Relaxed structures from a DFT study of interstitial H near the interface of Si4O5N2 on Si(001)

They can include metastable forms and reference structures, such as a clean host or a free molecule. Learned potentials proposed many of the starting structures, and made any amorphous part.

A periodic cell (H7N22O54Si154, charge -1), relaxed in r2SCAN:
237
Lattice="11.5491 0 0 0 11.5491 0 -0.5436 -0.5228 28.8671" pbc="T T T"
O 10.848 7.257 0.154
O 0.404 11.34 0.325
O 3.307 11.314 0.353
Si 10.306 11.427 0.544
Si 9.092 3.722 0.552
O 5.169 6.039 0.634
Si 4.953 11.261 0.643
Si 5.389 3.389 0.696
Si 2.281 3.564 0.663
Si 4.566 7.534 0.685
Si 9.419 7.363 1.029
Si 2.27 7.577 1.054
Si 1.851 11.354 1.149
O 5.574 8.103 1.83
Si 9.643 1.802 1.886
Si 5.586 1.534 2.037
Si 9.552 9.534 1.961
Si 5.529 5.239 2.067
Si 1.832 5.509 2.06
Si 1.891 1.835 2.246
Si 9.384 5.398 2.228
Si 5.548 9.681 2.314
Si 1.825 9.422 2.407
Si 7.64 1.709 3.268
Si 11.411 5.542 3.431
Si 7.637 9.648 3.413
Si 11.421 1.823 3.457
Si 3.694 5.555 3.527
Si 7.433 5.613 3.452
Si 11.341 9.435 3.53
Si 3.796 1.743 3.576
Si 3.705 9.56 3.762
Si 7.523 3.639 4.744
Si 7.531 7.61 4.733
Si 7.617 -0.063 4.832
Si 11.388 7.476 4.824
Si 11.416 11.424 4.814
Si 3.739 3.673 4.92
Si 11.416 3.691 4.875
Si 3.732 7.507 4.896
Si 3.698 -0.076 5.031
Si 9.516 -0.109 6.205
Si 1.783 3.677 6.245
Si 5.678 3.666 6.231
Si 9.445 3.694 6.171
Si 1.766 7.53 6.202
Si 9.443 7.531 6.156
Si 5.673 7.556 6.208
Si 5.695 11.422 6.234
Si 1.729 11.429 6.26
Si 1.76 9.473 7.548
Si 9.481 9.479 7.525
Si 1.756 1.776 7.622
Si 5.654 1.762 7.609
Si 9.483 1.791 7.584
Si 1.78 5.622 7.59
Si 5.676 5.622 7.569
Si 9.447 5.623 7.553
Si 5.647 9.483 7.571
Si 3.707 1.752 8.937
Si -0.165 5.63 8.935
Si 3.727 5.634 8.934
Si -0.151 9.492 8.911
Si 3.685 9.493 8.896
Si 7.572 9.491 8.924
Si -0.154 1.78 8.969
Si 7.565 1.758 8.958
Si 7.562 5.63 8.964
Si -0.146 -0.158 10.325
Si 3.685 -0.167 10.302
Si 7.551 -0.159 10.336
Si -0.148 3.697 10.305
Si 3.71 3.677 10.276
Si 7.546 3.682 10.291
Si -0.143 7.591 10.279
Si 3.689 7.595 10.276
Si 7.558 7.584 10.295
Si 9.463 3.648 11.63
Si 1.794 3.663 11.649
Si 5.622 3.688 11.646
Si 9.492 7.613 11.64
Si 5.611 7.663 11.629
Si 1.787 -0.165 11.704
Si 5.59 -0.156 11.679
Si 9.483 -0.15 11.697
Si 1.771 7.565 11.671
Si 9.504 5.619 12.853
Si 5.558 5.699 12.866
Si 5.582 1.762 13.035
Si 1.774 5.592 12.977
Si 1.764 1.762 13.075
Si 9.464 1.766 13.071
Si 1.82 9.469 13.098
Si 5.635 9.53 13.13
Si 9.47 9.501 13.091
Si 7.539 5.78 14.055
Si -0.196 5.444 14.266
Si 3.709 5.68 14.325
Si 7.499 1.73 14.398
Si -0.136 9.429 14.422
Si -0.166 1.719 14.458
Si 3.689 1.82 14.453
Si 3.728 9.469 14.545
Si 7.575 9.635 14.532
Si 7.342 3.865 15.3
Si -0.114 7.369 15.546
Si 7.543 7.556 15.6
Si -0.178 -0.223 15.832
Si 3.74 -0.09 15.836
Si 3.619 3.816 15.765
Si -0.254 3.621 15.857
Si 3.74 7.483 15.889
Si 7.629 -0.004 16.081
Si 9.072 3.863 16.769
Si 5.631 4.455 16.808
Si 9.495 7.088 16.789
Si 1.752 0.183 17.05
Si 5.787 6.808 16.951
Si 1.691 6.886 16.95
H 1.741 1.681 17.068
Si 1.711 4.377 17.091
Si 5.582 -0.028 17.331
N 9.286 5.434 17.429
Si 9.686 -0.023 17.503
O 8.302 2.769 17.803
O 1.369 7.853 18.249
O 5.355 10.12 18.224
O 6.041 3.968 18.36
N 9.774 7.639 18.429
N 5.648 1.355 18.454
O 6.279 6.988 18.511
O 9.489 10.241 18.477
O 10.232 1.132 18.57
Si 6.898 2.613 18.629
O 1.986 3.712 18.577
Si 9.693 6.013 18.965
Si 1.834 -0.048 19.387
Si 9.387 8.942 19.434
O 11.122 5.444 19.477
N 3.553 -0.095 19.632
O 3.408 8.674 19.585
Si 4.419 9.949 19.566
Si 1.798 8.379 19.711
Si 4.534 1.328 19.818
Si 7.127 7.078 19.893
N 1.035 1.492 19.982
N 7.792 8.681 20.013
Si 10.857 1.329 20.077
O 7.393 2.346 20.136
Si 1.915 3.042 20.059
N 8.469 5.937 20.135
N 1.176 9.994 20.08
N 3.475 2.524 20.603
O 1.344 7.104 20.698
O 7.556 -0.278 20.793
Si 0.427 5.705 20.841
O 10.363 9.023 20.78
O 5.409 9.72 20.822
O 10.592 -0.008 20.936
O 10.145 2.503 20.95
H 6.123 6.857 20.933
O 1.308 4.298 20.995
Si 7.015 9.769 21.065
Si -0.114 10.192 21.209
Si 7.044 1.2 21.254
N 5.364 1.16 21.367
Si 8.986 5.665 21.749
N 10.722 5.882 22.04
H 2.902 0.499 22.099
Si 3.872 1.597 22.105
O 8.595 4.171 22.232
Si 9.238 2.691 22.313
O 7.989 1.657 22.48
O 8.052 6.722 22.555
O 7.319 9.311 22.599
O 0.519 10.361 22.696
Si 7.2 7.864 23.32
O 5.606 7.492 23.352
O 10.136 2.494 23.631
O 3.934 2.025 23.672
Si 10.927 6.171 23.734
H 1.081 4.602 23.805
H 6.867 4.72 24.098
O 10.786 7.756 24.08
Si 0.968 10.894 24.195
N 0.804 5.429 24.319
O 3.169 8.136 24.323
O 2.479 -0.074 24.381
O 9.584 5.566 24.437
O 0.014 0.569 24.624
Si 4.651 7.556 24.664
Si 3.552 1.022 24.947
N 7.807 7.801 24.915
Si 10.444 1.671 24.997
N 7.008 5.057 25.041
N 0.828 9.495 25.163
O 4.511 6.062 25.314
Si 8.328 6.141 25.292
O 4.873 0.235 25.449
Si 10.861 8.753 25.372
O 9.743 9.907 25.469
O 9.163 0.893 25.597
Si 2.139 8.492 25.553
N 5.33 8.617 25.826
H 7.565 3.705 26.012
Si 1.287 5.512 25.985
O 2.977 1.935 26.144
O 10.962 2.738 26.075
Si 5.631 5.165 26.103
Si 7.01 8.835 26.063
N 7.232 10.546 26.071
O 1.741 7.054 26.186
Si 8.859 11.012 26.288
O 2.43 4.451 26.399
Si 5.867 -0.119 26.708
N 5.06 3.666 26.675
O 10.827 7.884 26.726
O 2.904 9.34 26.682
O 7.679 3.246 26.87
N 8.801 6.141 26.917
Si 3.41 3.283 26.991
N -0.058 5.224 27.028
Si 4.4 9.056 27.193
Si -0.467 3.592 27.448
O 6.239 5.991 27.377
Si 10.393 6.476 27.424
O 6.314 1.203 27.471
O 7.391 8.34 27.568
Si 6.349 2.833 27.73
N 5.057 10.462 27.904
O 9.218 11.02 27.873
Si 7.562 6.749 27.954
O 4.33 7.817 28.203
O 0.73 2.871 28.262
O 9.828 3.586 28.424
H 1.193 7.275 28.565
N 3.275 3.005 28.715

A periodic cell (H7N22O54Si154, net moment 1 μB), relaxed in r2SCAN:
237
Lattice="11.5491 0 0 0 11.5491 0 -0.5436 -0.5228 28.8671" pbc="T T T"
O 10.877 7.323 0.153
O 0.417 11.338 0.296
O 3.321 11.326 0.342
Si 10.319 11.437 0.497
Si 2.242 3.56 0.622
Si 9.055 3.827 0.55
O 5.186 6.05 0.596
Si 4.968 11.283 0.61
Si 5.308 3.339 0.749
Si 4.586 7.55 0.656
Si 9.437 7.436 1.002
Si 2.284 7.584 1.013
Si 1.859 11.355 1.118
H 7.695 3.518 1.345
Si 9.629 1.816 1.81
O 5.576 8.106 1.828
Si 5.516 5.249 2.033
Si 1.818 5.518 2.025
Si 9.543 9.58 1.954
Si 5.562 1.508 2.089
Si 1.875 1.842 2.229
Si 9.397 5.489 2.207
Si 5.556 9.687 2.296
Si 1.826 9.416 2.384
Si 7.648 1.717 3.233
Si 11.396 1.843 3.401
Si 7.43 5.626 3.414
Si 11.412 5.565 3.401
Si 7.633 9.671 3.408
Si 3.678 5.562 3.491
Si 11.337 9.464 3.502
Si 3.76 1.736 3.583
Si 3.699 9.574 3.736
Si 7.525 3.652 4.707
Si 7.518 7.619 4.71
Si 7.611 -0.041 4.824
Si 11.402 3.707 4.841
Si 11.382 7.497 4.802
Si 11.396 11.447 4.79
Si 3.728 3.688 4.901
Si 3.724 7.513 4.869
Si 3.68 -0.083 5.034
Si 9.437 3.705 6.143
Si 9.431 7.546 6.128
Si 1.703 -0.105 6.244
Si 9.504 -0.097 6.192
Si 1.769 3.689 6.216
Si 5.676 3.675 6.197
Si 1.758 7.547 6.176
Si 5.662 7.568 6.183
Si 5.687 11.434 6.219
Si 5.667 5.629 7.538
Si 9.443 5.634 7.524
Si 1.745 9.485 7.529
Si 5.637 9.492 7.55
Si 9.474 9.488 7.506
Si 1.746 1.792 7.602
Si 5.645 1.778 7.586
Si 9.477 1.805 7.563
Si 1.769 5.634 7.562
Si -0.164 1.792 8.948
Si 3.699 1.766 8.914
Si 7.557 1.771 8.934
Si 3.719 5.643 8.905
Si 7.555 5.64 8.934
Si 11.376 5.643 8.911
Si -0.164 9.498 8.894
Si 3.674 9.505 8.872
Si 7.562 9.5 8.902
Si 3.681 7.604 10.247
Si 3.678 -0.154 10.278
Si -0.152 -0.148 10.302
Si 7.544 -0.148 10.311
Si -0.154 3.709 10.283
Si 3.7 3.69 10.253
Si 7.539 3.695 10.265
Si -0.149 7.597 10.259
Si 7.552 7.591 10.268
Si 1.788 3.674 11.63
Si 5.614 3.7 11.621
Si 9.455 3.659 11.607
Si 1.767 7.572 11.649
Si 9.484 7.62 11.617
Si 5.603 7.671 11.603
Si 1.781 -0.157 11.682
Si 5.584 -0.146 11.655
Si 9.476 -0.142 11.672
Si 9.498 5.628 12.832
Si 5.55 5.708 12.843
Si 5.577 1.773 13.01
Si 9.459 1.774 13.046
Si 1.77 5.601 12.957
Si 1.76 1.77 13.052
Si 1.818 9.476 13.074
Si 5.63 9.537 13.103
Si 9.466 9.508 13.065
Si 7.532 5.789 14.034
Si -0.2 5.454 14.245
Si 3.705 5.688 14.307
Si -0.17 1.724 14.436
Si 7.495 1.738 14.375
Si 3.685 1.826 14.434
Si -0.139 9.435 14.397
Si 3.726 9.475 14.523
Si 7.571 9.64 14.508
Si 7.34 3.873 15.278
Si -0.115 7.378 15.526
Si 7.54 7.563 15.581
Si 3.62 3.822 15.745
Si -0.176 -0.22 15.808
Si 3.74 -0.087 15.816
Si -0.253 3.628 15.831
Si 3.741 7.49 15.871
Si 7.629 0 16.054
Si 9.074 3.871 16.746
Si 5.634 4.459 16.793
Si 9.494 7.096 16.773
Si 5.788 6.814 16.939
Si 1.69 6.897 16.934
Si 1.752 0.182 17.032
H 1.738 1.681 17.044
Si 1.711 4.386 17.069
Si 5.584 -0.028 17.312
N 9.292 5.441 17.407
Si 9.687 -0.022 17.48
O 8.307 2.772 17.773
O 1.369 7.863 18.232
O 5.362 10.122 18.206
O 6.05 3.968 18.34
N 5.654 1.357 18.428
N 9.773 7.646 18.41
O 10.242 1.138 18.534
O 6.288 6.989 18.495
O 9.48 10.246 18.455
Si 6.907 2.611 18.606
O 1.984 3.717 18.55
Si 9.698 6.018 18.947
Si 1.842 -0.045 19.373
Si 9.384 8.948 19.418
O 11.131 5.453 19.455
N 3.561 -0.092 19.61
O 3.412 8.679 19.563
Si 4.427 9.95 19.551
Si 1.803 8.386 19.697
Si 4.541 1.332 19.794
Si 7.133 7.074 19.881
Si 10.864 1.337 20.044
N 1.042 1.496 19.956
Si 1.921 3.047 20.034
N 7.795 8.678 20.004
O 7.412 2.33 20.107
N 8.478 5.932 20.116
N 1.184 10.001 20.072
N 3.482 2.532 20.572
O 1.35 7.109 20.68
O 7.56 -0.289 20.795
Si 0.435 5.709 20.821
O 10.365 9.032 20.76
O 5.412 9.718 20.81
O 10.589 0 20.898
O 10.153 2.512 20.914
H 6.129 6.847 20.919
O 1.318 4.303 20.971
Si 7.017 9.758 21.066
Si 7.053 1.196 21.235
Si -0.117 10.205 21.19
N 5.372 1.172 21.343
Si 8.998 5.658 21.73
N 10.735 5.878 22.025
H 2.912 0.514 22.077
Si 3.879 1.614 22.074
O 8.61 4.166 22.218
Si 9.253 2.688 22.281
O 8.001 1.658 22.458
O 8.075 6.714 22.54
O 7.322 9.29 22.598
O 0.494 10.397 22.686
O 5.615 7.477 23.345
Si 7.211 7.836 23.313
O 3.933 2.052 23.642
O 10.162 2.48 23.592
Si 10.939 6.169 23.718
H 1.167 4.666 23.777
O 10.789 7.755 24.062
Si 0.963 10.913 24.181
H 7.062 4.394 24.288
N 0.823 5.45 24.317
O 3.188 8.125 24.323
O 2.475 -0.052 24.351
O 9.614 5.549 24.441
O 0.024 0.585 24.663
Si 4.671 7.545 24.66
Si 3.553 1.038 24.903
N 7.812 7.762 24.914
Si 10.442 1.694 24.98
N 7.067 4.99 25.103
N 0.844 9.502 25.137
O 4.553 6.053 25.321
Si 8.353 6.095 25.305
Si 10.875 8.761 25.341
O 4.874 0.237 25.388
O 9.76 9.922 25.423
Si 2.158 8.508 25.54
O 9.153 0.921 25.583
N 5.347 8.63 25.812
Si 1.299 5.541 25.978
Si 7.031 8.83 26.036
N 7.249 10.547 26.021
O 3.002 1.945 26.123
O 10.899 2.791 26.058
Si 5.692 5.167 26.1
O 1.765 7.077 26.199
Si 8.873 11.019 26.241
O 2.444 4.475 26.39
Si 5.899 -0.089 26.621
N 5.061 3.683 26.687
O 10.845 7.915 26.711
O 2.923 9.374 26.662
N 8.834 6.156 26.931
Si 3.388 3.293 26.978
N -0.037 5.253 27.034
O 6.435 1.296 27.241
Si 4.424 9.107 27.165
Si -0.472 3.621 27.439
O 6.245 6.055 27.358
Si 10.419 6.513 27.422
O 7.422 8.377 27.553
Si 6.126 2.809 27.779
O 9.231 11.016 27.832
Si 7.582 6.782 27.933
N 5.078 10.542 27.865
O 7.561 3.494 28.023
O 0.747 2.857 28.187
O 4.36 7.903 28.222
O 9.903 3.603 28.509
H 1.208 7.305 28.53
N 3.241 2.996 28.707

A periodic cell (H7N22O54Si154, net moment 1 μB), relaxed in r2SCAN:
237
Lattice="11.5491 0 0 0 11.5491 0 -0.5436 -0.5228 28.8671" pbc="T T T"
O 10.922 7.278 0.173
O 0.409 11.341 0.27
O 3.307 11.315 0.307
Si 10.318 11.417 0.51
Si 9.307 3.83 0.577
O 5.15 6.017 0.586
Si 4.944 11.25 0.645
Si 2.204 3.55 0.674
Si 4.568 7.529 0.654
Si 5.196 3.28 0.872
Si 9.494 7.45 1.048
Si 2.274 7.583 1.028
Si 1.85 11.345 1.114
Si 9.563 1.779 1.814
O 5.583 8.079 1.799
Si 5.473 5.243 2.05
Si 1.792 5.517 2.028
Si 9.561 9.591 1.977
Si 5.49 1.442 2.152
Si 1.837 1.817 2.233
Si 9.374 5.5 2.237
Si 5.545 9.658 2.292
Si 1.822 9.424 2.384
Si 7.589 1.719 3.267
Si 11.356 1.851 3.415
Si 7.389 5.603 3.429
Si 11.403 5.553 3.434
Si 7.622 9.647 3.4
Si 3.647 5.557 3.512
Si 11.347 9.452 3.529
Si 3.694 1.718 3.637
Si 3.696 9.557 3.741
Si 7.491 3.645 4.746
Si 7.503 7.606 4.721
Si 7.59 -0.069 4.827
Si 11.354 7.492 4.826
Si 11.367 11.444 4.797
Si 3.698 3.681 4.922
Si 11.376 3.696 4.865
Si 3.696 7.508 4.886
Si 3.648 11.438 5.057
Si 9.481 -0.112 6.205
Si 1.744 3.681 6.244
Si 5.641 3.673 6.227
Si 9.413 3.697 6.17
Si 1.734 7.53 6.199
Si 9.409 7.527 6.154
Si 5.641 7.553 6.195
Si 5.663 11.423 6.23
Si 1.674 11.427 6.262
Si 9.423 5.623 7.549
Si 1.711 9.469 7.546
Si 9.445 9.474 7.52
Si 1.727 1.778 7.617
Si 5.626 1.765 7.6
Si 9.455 1.79 7.577
Si 1.743 5.624 7.585
Si 5.644 5.624 7.56
Si 5.618 9.48 7.559
Si 3.68 1.751 8.929
Si 7.537 1.758 8.949
Si 3.696 5.633 8.926
Si 11.356 5.628 8.936
Si 3.651 9.492 8.883
Si 7.539 9.488 8.919
Si 11.358 9.483 8.914
Si 11.366 1.777 8.964
Si 7.533 5.629 8.954
Si -0.175 -0.161 10.321
Si 3.66 -0.169 10.294
Si 7.523 -0.161 10.329
Si -0.17 3.693 10.304
Si 3.686 3.676 10.27
Si 7.522 3.681 10.283
Si -0.173 7.584 10.282
Si 3.661 7.593 10.268
Si 7.533 7.581 10.289
Si 9.438 3.644 11.624
Si 1.774 3.656 11.644
Si 5.599 3.685 11.636
Si 9.464 7.607 11.636
Si 5.586 7.658 11.618
Si 1.763 -0.17 11.694
Si 5.565 -0.16 11.669
Si 9.456 -0.154 11.691
Si 1.748 7.56 11.662
Si 9.482 5.614 12.848
Si 5.539 5.694 12.856
Si 5.562 1.758 13.024
Si 1.757 5.587 12.969
Si 1.749 1.755 13.068
Si 9.443 1.761 13.064
Si 1.804 9.464 13.084
Si 5.616 9.524 13.118
Si 9.448 9.495 13.082
Si 7.518 5.773 14.053
Si -0.212 5.439 14.257
Si 3.695 5.674 14.318
Si -0.183 1.712 14.449
Si 7.479 1.727 14.391
Si 3.677 1.813 14.448
Si -0.151 9.421 14.406
Si 3.712 9.461 14.534
Si 7.557 9.624 14.525
Si 7.326 3.858 15.3
Si -0.123 7.366 15.535
Si 7.526 7.548 15.6
Si -0.184 -0.234 15.816
Si 3.741 -0.1 15.828
Si -0.262 3.615 15.844
Si 3.611 3.808 15.758
Si 3.73 7.477 15.88
Si 7.624 -0.016 16.065
Si 9.068 3.857 16.757
Si 5.62 4.447 16.811
Si 9.486 7.085 16.774
Si 1.685 6.878 16.933
Si 1.749 0.179 17.03
Si 5.774 6.796 16.951
H 1.73 1.677 17.068
Si 1.702 4.375 17.07
Si 5.587 -0.043 17.32
N 9.282 5.429 17.424
Si 9.683 -0.036 17.477
O 8.309 2.767 17.809
O 1.371 7.837 18.247
O 5.37 10.113 18.236
O 6.037 3.957 18.366
N 9.777 7.633 18.424
O 10.241 1.119 18.547
N 5.659 1.341 18.453
O 6.269 6.976 18.521
O 9.486 10.242 18.479
Si 6.902 2.607 18.621
O 1.979 3.721 18.568
Si 9.702 6.007 18.948
Si 1.845 -0.055 19.361
Si 9.395 8.938 19.422
O 11.126 5.434 19.476
N 3.559 -0.105 19.639
O 3.416 8.665 19.593
Si 4.427 9.939 19.568
Si 1.806 8.373 19.697
Si 4.542 1.317 19.803
Si 7.136 7.068 19.88
Si 10.87 1.322 20.041
N 1.046 1.488 19.968
Si 1.923 3.038 20.037
N 7.804 8.667 20.017
O 7.396 2.338 20.136
N 8.485 5.93 20.136
N 1.183 9.989 20.065
N 3.485 2.525 20.586
O 1.353 7.101 20.7
O 7.564 -0.292 20.812
Si 0.45 5.697 20.819
O 10.366 9.025 20.779
O 5.415 9.703 20.834
O 10.605 0 20.932
O 10.147 2.503 20.905
O 1.327 4.293 20.995
H 6.163 6.846 20.953
Si 7.021 9.754 21.057
Si 7.042 1.19 21.245
Si -0.105 10.194 21.183
N 5.365 1.151 21.366
Si 9.017 5.635 21.727
N 10.748 5.863 22.04
H 2.89 0.526 22.106
Si 3.874 1.61 22.081
Si 9.252 2.663 22.265
O 8.623 4.154 22.252
O 7.992 1.651 22.475
O 8.09 6.65 22.607
O 7.341 9.277 22.599
O 0.535 10.363 22.681
Si 7.232 7.827 23.289
O 5.646 7.434 23.357
O 10.168 2.449 23.576
O 3.948 2.05 23.657
H 1.296 4.758 23.719
Si 10.977 6.158 23.716
O 10.778 7.736 24.087
H 6.862 4.782 24.189
Si 1.01 10.886 24.161
N 0.87 5.457 24.315
O 3.228 8.072 24.34
O 2.517 -0.074 24.378
O 9.659 5.529 24.483
O 0.058 0.549 24.64
Si 4.719 7.54 24.678
Si 3.583 1.037 24.918
Si 10.492 1.664 24.947
N 7.802 7.745 24.917
N 0.879 9.476 25.126
N 7.146 4.896 25.165
O 4.692 6.018 25.327
Si 8.466 6.198 25.332
O 4.915 0.265 25.423
H 7.617 4.018 25.402
Si 10.91 8.756 25.353
O 9.777 9.902 25.439
Si 2.197 8.499 25.549
O 9.205 0.921 25.599
N 5.375 8.622 25.827
O 10.987 2.788 25.985
Si 1.362 5.541 25.971
N 7.27 10.558 26.025
O 3.037 1.949 26.139
Si 7.047 8.85 26.051
O 1.825 7.07 26.219
Si 5.674 5.157 26.274
Si 8.902 11.017 26.255
O 2.515 4.48 26.389
O 2.96 9.389 26.644
Si 5.921 -0.086 26.666
O 10.88 7.901 26.721
N 5.109 3.662 26.817
Si 3.396 3.27 27.039
N 0.018 5.246 27.007
N 8.878 6.147 26.954
Si 4.442 9.101 27.189
O 6.479 1.298 27.299
Si -0.377 3.604 27.364
O 6.327 6.031 27.445
Si 10.487 6.499 27.449
O 7.469 8.378 27.548
O 9.227 11.009 27.839
N 5.102 10.528 27.888
Si 6.082 2.729 27.987
Si 7.656 6.812 27.995
O 0.762 2.828 28.182
O 4.361 7.847 28.183
O 9.909 3.604 28.334
O 7.468 3.441 28.415
H 1.218 7.307 28.535
N 3.206 2.98 28.741

A periodic cell (H7N22O54Si154, charge -1), relaxed in r2SCAN:
237
Lattice="11.5491 0 0 0 11.5491 0 -0.5436 -0.5228 28.8671" pbc="T T T"
O 10.886 7.278 0.144
O 0.399 11.333 0.28
O 3.294 11.352 0.322
Si 10.311 11.419 0.511
Si 9.214 3.8 0.582
O 5.234 6.027 0.612
Si 4.935 11.265 0.616
Si 2.245 3.58 0.711
Si 4.588 7.511 0.662
Si 9.45 7.442 0.998
Si 2.288 7.572 1.035
Si 1.837 11.369 1.131
Si 4.625 3.374 1.305
Si 9.611 1.788 1.831
O 5.572 8.115 1.811
Si 5.609 1.482 2.024
Si 9.552 9.577 1.964
Si 5.496 5.298 2.098
Si 1.831 5.521 2.066
Si 1.843 1.841 2.235
Si 9.389 5.505 2.215
Si 5.521 9.692 2.297
Si 1.837 9.43 2.379
Si 7.631 1.718 3.249
Si 11.385 1.832 3.43
Si 7.426 5.623 3.442
Si 11.416 5.568 3.42
Si 7.614 9.666 3.394
Si 3.771 1.752 3.52
Si 3.673 5.651 3.541
Si 11.35 9.453 3.514
Si 3.69 9.598 3.765
Si 7.516 3.651 4.731
Si 7.51 7.63 4.723
Si 7.597 -0.054 4.825
Si 11.391 3.703 4.848
Si 11.354 7.5 4.819
Si 11.368 11.438 4.803
Si 3.726 3.702 4.852
Si 3.691 7.566 4.926
Si 3.668 -0.039 5.035
Si 1.693 -0.101 6.244
Si 9.485 -0.11 6.207
Si 1.778 3.692 6.203
Si 5.645 3.679 6.196
Si 9.431 3.706 6.158
Si 1.724 7.561 6.21
Si 5.65 7.581 6.201
Si 9.414 7.554 6.152
Si 5.669 11.434 6.222
Si 5.654 5.632 7.541
Si 9.427 5.637 7.536
Si 1.71 9.502 7.543
Si 9.45 9.49 7.532
Si 1.734 1.799 7.596
Si 5.636 1.781 7.585
Si 9.465 1.802 7.569
Si 1.756 5.632 7.564
Si 5.636 9.502 7.562
Si 3.687 1.766 8.91
Si 7.544 1.773 8.939
Si 3.705 5.645 8.908
Si 7.538 5.639 8.943
Si 11.365 5.641 8.916
Si 3.657 9.509 8.869
Si 7.546 9.502 8.927
Si 11.365 9.509 8.916
Si 11.378 1.795 8.951
Si 3.667 7.609 10.25
Si 3.666 -0.153 10.279
Si -0.169 -0.138 10.317
Si 7.531 -0.142 10.324
Si -0.168 3.71 10.29
Si 3.691 3.689 10.253
Si 7.528 3.694 10.273
Si -0.163 7.598 10.267
Si 7.538 7.589 10.283
Si 1.778 3.673 11.63
Si 5.602 3.699 11.625
Si 9.444 3.659 11.614
Si 9.473 7.616 11.624
Si 5.588 7.671 11.607
Si 1.771 -0.153 11.685
Si 5.569 -0.144 11.66
Si 9.462 -0.134 11.685
Si 1.754 7.573 11.651
Si 9.488 5.627 12.84
Si 5.541 5.708 12.846
Si 5.566 1.773 13.015
Si 1.762 5.601 12.958
Si 1.752 1.772 13.056
Si 9.447 1.779 13.057
Si 1.807 9.478 13.075
Si 5.62 9.537 13.106
Si 9.455 9.508 13.069
Si 7.521 5.788 14.038
Si -0.207 5.452 14.246
Si 3.698 5.686 14.308
Si -0.179 1.726 14.438
Si 7.483 1.741 14.381
Si 3.677 1.828 14.436
Si -0.149 9.436 14.398
Si 3.716 9.473 14.523
Si 7.562 9.638 14.51
Si 7.33 3.874 15.284
Si -0.122 7.377 15.524
Si 7.532 7.562 15.587
Si 3.613 3.821 15.748
Si -0.185 -0.218 15.809
Si 3.736 -0.087 15.813
Si -0.259 3.628 15.834
Si 3.735 7.489 15.87
Si 7.626 -0.001 16.055
Si 9.07 3.871 16.743
Si 5.624 4.46 16.797
Si 9.49 7.094 16.77
Si 5.78 6.812 16.941
Si 1.686 6.891 16.925
Si 1.748 0.188 17.023
H 1.735 1.686 17.047
Si 1.704 4.384 17.065
Si 5.583 -0.029 17.302
N 9.287 5.439 17.41
Si 9.682 -0.021 17.48
O 8.306 2.773 17.778
O 1.369 7.853 18.229
O 5.362 10.121 18.203
O 6.043 3.969 18.347
N 5.654 1.356 18.424
N 9.776 7.643 18.411
O 6.279 6.987 18.503
O 9.484 10.245 18.46
O 10.233 1.131 18.55
Si 6.903 2.614 18.603
O 1.98 3.72 18.552
Si 9.698 6.016 18.945
Si 1.84 -0.046 19.357
Si 9.388 8.944 19.415
O 11.129 5.449 19.46
Si 4.425 9.949 19.543
N 3.558 -0.094 19.606
O 3.414 8.675 19.562
Si 1.804 8.381 19.686
Si 4.54 1.329 19.783
Si 7.134 7.075 19.88
N 1.041 1.495 19.957
Si 1.92 3.046 20.03
N 7.796 8.679 20
Si 10.864 1.33 20.052
O 7.406 2.339 20.108
N 8.48 5.936 20.12
N 1.182 9.997 20.05
N 3.483 2.529 20.567
O 1.353 7.108 20.678
O 7.564 -0.283 20.783
Si 0.438 5.708 20.82
O 10.368 9.027 20.759
O 5.412 9.721 20.803
O 10.604 -0.003 20.921
O 10.151 2.506 20.923
H 6.138 6.851 20.927
O 1.319 4.3 20.974
Si 7.017 9.765 21.052
Si 7.05 1.199 21.227
Si -0.105 10.193 21.18
N 5.37 1.162 21.332
Si 9.002 5.666 21.732
N 10.74 5.878 22.027
H 2.903 0.516 22.073
Si 3.881 1.607 22.064
O 8.609 4.173 22.221
Si 9.245 2.692 22.283
O 7.991 1.662 22.457
O 8.087 6.731 22.54
O 7.32 9.307 22.587
O 0.541 10.352 22.666
O 5.625 7.483 23.342
Si 7.219 7.856 23.306
O 3.96 2.036 23.631
O 10.145 2.488 23.601
Si 10.95 6.162 23.721
H 1.136 4.618 23.77
O 10.806 7.748 24.072
Si 0.991 10.889 24.158
H 7.052 4.463 24.266
N 0.831 5.421 24.306
O 3.191 8.135 24.306
O 2.495 -0.059 24.354
O 9.613 5.558 24.437
O 0.025 0.556 24.583
Si 4.673 7.56 24.651
Si 3.581 1.029 24.899
N 7.834 7.811 24.901
Si 10.481 1.675 24.96
N 7.033 5.101 25.048
N 0.853 9.498 25.135
O 4.525 6.077 25.333
Si 8.36 6.144 25.288
Si 10.885 8.761 25.349
O 4.899 0.228 25.39
O 9.767 9.92 25.442
Si 2.16 8.489 25.534
O 9.2 0.922 25.608
N 5.354 8.631 25.806
O 11.041 2.746 26.016
Si 1.328 5.505 25.968
Si 7.035 8.857 26.03
N 7.248 10.577 26.035
O 3.065 1.96 26.105
Si 5.688 5.22 26.096
O 1.763 7.053 26.167
H 7.633 2.98 26.299
Si 8.881 11.02 26.26
O 2.494 4.459 26.373
Si 5.862 -0.123 26.67
N 5.159 3.695 26.707
O 10.861 7.91 26.716
O 2.923 9.337 26.664
N 8.84 6.169 26.915
Si 3.475 3.29 26.985
N -0.034 5.23 27.008
Si 4.419 9.053 27.176
Si 6.572 2.823 27.286
O 6.253 1.24 27.435
Si -0.462 3.596 27.397
O 6.276 6.065 27.36
Si 10.436 6.501 27.411
O 7.436 8.398 27.541
O 9.208 11.025 27.848
Si 7.603 6.81 27.933
N 5.061 10.474 27.877
O 9.679 3.538 28.186
O 4.351 7.817 28.186
O 0.622 2.893 28.338
H 1.216 7.292 28.546
N 3.21 3.018 28.648
O 7.17 3.291 28.744
